Relaxed surfaces of Zr3TiN4 (R-3m)

Miller indices refer to the conventional cell with roughly a = 3.2 Å, c = 31.3 Å. A slab's termination, or an adsorbate's site, needn't be the most stable one. Unless it was free, the lattice is the bulk crystal's, which may come from another functional.

A (0 1 -1 11) slab (48 N, 12 Ti and 36 Zr atoms), relaxed in r2SCAN+rVV10:
96
Lattice="6.3639 0 0 1.591 14.4746 0 0 0 26.839" pbc="T T F"
Zr 6.362 0.434 7.527
N 1.473 1.809 7.798
N 4.891 1.81 7.79
Zr 3.181 3.212 8.186
Zr 6.365 3.41 8.253
N 1.632 4.835 8.366
N 4.732 4.828 8.385
N 1.588 7.728 8.701
N 4.773 7.727 8.691
Ti 3.181 6.193 8.764
Ti 6.358 6.284 8.778
Zr 3.179 9.291 9.005
Zr 6.365 9.311 9.012
N 1.592 10.903 9.114
N 4.769 10.94 9.056
Zr 3.194 12.501 9.396
Zr 6.347 12.504 9.395
N 1.59 14.184 9.568
N 4.771 14.113 9.71
Zr 1.63 1.226 9.991
Zr 4.728 1.226 9.978
N 3.178 2.869 10.298
N 6.365 2.878 10.314
Ti 4.757 4.338 10.602
Ti 1.612 4.354 10.555
N 3.183 5.833 10.727
N 6.364 5.824 10.729
Zr 1.585 7.442 10.981
Zr 4.775 7.436 10.972
N 3.18 9.036 11.163
N 6.363 9.039 11.171
Zr 1.589 10.634 11.401
Zr 4.774 10.641 11.392
N 3.173 12.249 11.613
N 6.371 12.253 11.612
Zr 1.588 13.859 11.853
Zr 4.769 13.822 11.974
N 1.595 0.941 12.263
N 4.767 0.942 12.264
Ti 3.174 2.411 12.405
Ti 6.378 2.446 12.434
N 1.59 3.879 12.701
N 4.773 3.882 12.654
Zr 3.174 5.477 12.917
Zr 6.37 5.49 12.923
N 1.593 7.088 13.213
N 4.772 7.085 13.213
Zr 3.187 8.7 13.416
Zr 6.359 8.708 13.423
N 1.589 10.32 13.627
N 4.773 10.323 13.626
Zr 3.176 11.918 13.916
Zr 6.371 11.931 13.922
N 1.591 13.529 14.138
N 4.772 13.526 14.185
Ti 1.577 0.488 14.405
Ti 4.78 0.523 14.434
N 3.188 1.991 14.575
N 6.359 1.992 14.576
Zr 4.776 3.586 14.866
Zr 1.594 3.549 14.986
N 3.175 5.155 15.227
N 6.373 5.159 15.226
Zr 1.593 6.774 15.438
Zr 4.772 6.767 15.447
N 3.183 8.369 15.668
N 6.366 8.372 15.676
Zr 1.597 9.966 15.858
Zr 4.771 9.972 15.867
N 3.182 11.584 16.11
N 6.363 11.575 16.112
Ti 4.789 13.07 16.237
Ti 1.57 13.054 16.284
N 1.59 0.055 16.525
N 4.777 0.064 16.541
Zr 6.325 1.707 16.848
Zr 3.227 1.707 16.861
N 4.775 3.295 17.129
N 1.592 3.224 17.271
Zr 3.199 4.903 17.444
Zr 6.352 4.907 17.443
N 1.59 6.505 17.725
N 4.777 6.468 17.783
Zr 3.181 8.097 17.827
Zr 6.367 8.117 17.834
N 1.594 9.68 18.138
N 4.773 9.681 18.148
Ti 3.188 11.124 18.061
Ti 6.365 11.215 18.075
N 1.55 12.573 18.473
N 4.814 12.58 18.454
Zr 3.18 13.998 18.586
Zr 6.365 14.196 18.653
N 3.064 1.123 19.05
N 6.482 1.125 19.041
Zr 1.593 2.499 19.312

A (0 1 -1 11) slab (24 N, 6 Ti and 18 Zr atoms), relaxed in r2SCAN+rVV10 with the first 18 atoms held:
48
Lattice="3.1819 0 0 1.591 14.4746 0 0 0 26.6769" pbc="T T F"
N 1.591 5.803 11.284
Ti 3.182 7.285 11.446
N 1.591 8.767 11.609
Zr 3.182 10.358 11.876
N 1.591 11.956 12.152
Zr 3.182 13.561 12.433
N 3.182 0.691 12.714
Zr 1.591 2.289 12.99
N 3.182 3.879 13.257
Ti 1.591 5.362 13.42
N 3.182 6.844 13.582
Zr 1.591 8.434 13.849
N 3.182 10.033 14.125
Zr 1.591 11.637 14.406
N 3.182 13.242 14.687
Zr 3.182 0.366 14.963
N 1.591 1.956 15.231
Ti 3.182 3.438 15.393
N 1.59 12.598 7.637
Ti 3.182 11.301 7.755
Zr 3.181 14.234 8.042
N 3.182 1.4 8.131
Zr 1.59 2.943 8.556
N 3.181 4.548 8.687
Zr 1.591 6.125 9.122
N 3.182 7.684 9.27
Ti 1.591 9.054 9.57
N 3.182 10.651 9.622
Zr 1.591 12.288 9.944
N 3.181 13.92 10.193
Zr 3.181 1.03 10.46
N 1.59 2.627 10.717
Zr 3.182 4.215 11.013
N 1.591 4.901 15.569
Zr 3.182 6.501 15.823
N 1.591 8.086 16.106
Zr 3.182 9.675 16.363
N 1.591 11.329 16.726
Zr 3.182 13.027 17.144
N 3.182 0.116 17.19
Ti 1.591 1.625 17.188
N 3.182 3.015 17.569
Zr 1.591 4.562 17.714
N 3.182 6.111 18.158
Zr 1.591 7.699 18.246
N 3.182 9.211 18.669
Zr 1.591 10.905 18.846
N 3.182 12.195 19.036

A (01-15) slab (20 N, 5 Ti and 15 Zr atoms), relaxed in r2SCAN+rVV10 with the first 15 atoms held:
40
Lattice="3.1819 0 0 1.591 11.3366 0 0 0 27.3021" pbc="T T F"
N 1.591 2.548 11.643
Zr 3.182 0.964 11.946
N 3.182 10.706 12.244
Zr 1.591 9.104 12.539
N 3.182 7.502 12.834
Zr 1.591 5.907 13.132
N 3.182 4.323 13.434
Ti 1.591 2.877 13.798
N 3.182 1.431 14.162
Zr 3.182 11.184 14.465
N 1.591 9.59 14.763
Zr 3.182 7.987 15.058
N 1.591 6.385 15.353
Zr 3.182 4.791 15.651
N 1.591 3.207 15.954
Zr 1.591 11.178 7.621
N 3.182 9.65 7.7
Zr 1.591 8.119 8.205
N 3.182 6.518 8.439
Ti 1.591 5.124 8.99
N 3.182 3.688 9.141
Zr 1.591 2.17 9.39
N 3.182 0.52 9.703
Zr 3.182 10.244 10.007
N 1.591 8.611 10.32
Zr 3.182 7.035 10.659
N 1.591 5.443 10.953
Ti 3.182 3.992 11.329
Ti 3.182 1.781 16.26
N 1.591 0.325 16.648
Zr 1.591 10.042 16.92
N 3.182 8.44 17.362
Zr 1.591 6.8 17.825
N 3.182 5.223 17.92
Zr 1.591 3.622 18.081
N 3.182 2.115 18.476
Ti 1.591 0.698 18.574
N 1.591 10.644 19.113
Zr 3.182 8.998 19.452
N 1.591 7.692 19.684
